Relaxed structures: I4/mmm La2O2Te(101) on P63/mmc InSe(0001)

2 cells of La2O2Te(101) on 4 of InSe(0001), with [010] along [11-20]; the film is strained by +1.8% and −2.1% in the plane and +0.3% along its normal. The learned potential PET-MAD placed the film on the substrate, for up to three pairs of terminations. DFT then relaxed up to 6 Å on each side of the interface, with the rest of the substrate held and the rest of the film rigid, and the same atoms of each slab alone.

The interface (24 In, 20 La, 20 O, 24 Se and 10 Te atoms), relaxed in r2SCAN+rVV10:
98
Lattice="4.0256 0 0 0 13.9452 0 0 0 57.6" pbc="T T F"
Se 0.006 2.33 7.241
Se 2.019 5.816 7.241
Se 0.006 9.303 7.241
Se 2.019 12.789 7.241
In 2.019 1.17 8.51
In 0.006 4.656 8.51
In 2.019 8.142 8.51
In 0.006 11.629 8.51
In 2.013 1.162 11.308
In 0 4.648 11.308
In 2.013 8.135 11.308
In 0 11.621 11.308
Se 0 2.324 12.576
Se 2.013 5.81 12.576
Se 0 9.297 12.576
Se 2.013 12.783 12.576
Se 2.013 1.162 15.705
Se 0 4.648 15.705
Se 2.013 8.135 15.705
Se 0 11.621 15.705
In 0 2.324 16.972
In 2.013 5.81 16.972
In 0 9.297 16.972
In 2.013 12.783 16.972
In 0 2.324 19.764
In 2.013 5.81 19.764
In 0 9.297 19.764
In 2.013 12.783 19.764
Se 2.013 1.162 21.031
Se 0 4.648 21.031
Se 2.013 8.135 21.031
Se 0 11.621 21.031
Se 0 2.324 24.16
Se 2.013 5.81 24.16
Se 0 9.297 24.16
Se 2.013 12.783 24.16
In 2.013 1.165 25.423
In 0 4.655 25.433
In 2.013 8.123 25.408
In 0 11.629 25.414
In 2.022 1.102 28.219
In 0.007 4.656 28.226
In 2.01 8.041 28.188
In 4.024 11.681 28.192
Se 4.022 9.281 29.365
Se 0.009 2.314 29.491
Se 2.019 5.777 29.55
Se 2.011 12.766 29.55
La 2.158 3.407 32.364
O 0.146 4.452 32.53
La 0.168 10.38 32.457
O 2.18 11.423 32.604
Te 0.154 0.953 33.543
Te 2.171 7.921 33.542
O 2.163 4.142 34.511
O 0.163 11.136 34.592
La 0.15 5.339 34.768
La 2.176 12.327 34.833
La 2.166 2.394 36.157
La 0.159 9.348 36.181
O 0.153 3.606 36.49
O 2.172 10.565 36.517
Te 2.17 6.759 37.478
Te 0.157 13.732 37.478
O 2.17 2.944 38.461
O 0.157 9.917 38.461
La 0.156 4.116 38.831
La 2.169 11.088 38.831
La 2.17 1.174 40.065
La 0.157 8.147 40.065
O 0.156 2.343 40.439
O 2.169 9.316 40.439
Te 2.17 5.502 41.414
Te 0.157 12.475 41.414
O 2.17 1.688 42.396
O 0.157 8.66 42.396
La 0.156 2.859 42.767
La 2.169 9.832 42.767
La 0.157 6.89 44.001
La 2.17 13.863 44.001
O 0.156 1.087 44.375
O 2.169 8.059 44.375
Te 2.17 4.246 45.35
Te 0.157 11.219 45.35
O 2.171 0.445 46.322
O 0.158 7.418 46.322
La 0.156 1.669 46.631
La 2.169 8.641 46.631
La 0.159 5.674 48.005
La 2.172 12.646 48.005
O 2.172 6.877 48.269
O 0.159 13.85 48.269
Te 2.171 3.117 49.274
Te 0.158 10.089 49.274
O 0.16 6.592 50.246
O 2.173 13.565 50.246
La 0.158 0.665 50.369
La 2.171 7.637 50.369

The strained slab of I4/mmm La2O2Te(101) alone (20 La, 20 O and 10 Te atoms), relaxed in r2SCAN+rVV10:
50
Lattice="4.0256 0 0 0 13.9452 0 0 0 32" pbc="T T F"
La 2.169 3.375 7.027
La 0.156 10.346 7.027
O 0.156 4.419 7.129
O 2.169 11.391 7.13
Te 0.156 0.951 8.152
Te 2.169 7.923 8.152
O 2.169 4.146 9.125
O 0.156 11.118 9.125
La 0.156 5.346 9.383
La 2.169 12.319 9.382
La 2.169 2.374 10.759
La 0.156 9.347 10.759
O 0.156 3.602 11.082
O 2.169 10.574 11.082
Te 2.169 6.758 12.062
Te 0.156 13.73 12.062
O 2.169 2.943 13.044
O 0.156 9.916 13.044
La 0.155 4.115 13.414
La 2.168 11.087 13.414
La 2.169 1.173 14.649
La 0.156 8.145 14.649
O 0.155 2.342 15.023
O 2.168 9.315 15.023
Te 2.169 5.501 15.998
Te 0.156 12.474 15.998
O 2.169 1.686 16.98
O 0.156 8.659 16.98
La 0.155 2.858 17.35
La 2.168 9.831 17.35
La 0.156 6.889 18.584
La 2.169 13.861 18.584
O 0.155 1.085 18.958
O 2.168 8.058 18.958
Te 2.169 4.245 19.933
Te 0.156 11.217 19.933
O 2.17 0.444 20.905
O 0.157 7.416 20.905
La 0.155 1.667 21.215
La 2.168 8.64 21.215
La 0.159 5.672 22.588
La 2.171 12.645 22.588
O 2.171 6.876 22.852
O 0.158 13.848 22.852
Te 2.171 3.115 23.858
Te 0.158 10.088 23.858
O 0.159 6.591 24.829
O 2.172 13.564 24.829
La 0.158 0.663 24.952
La 2.171 7.636 24.952
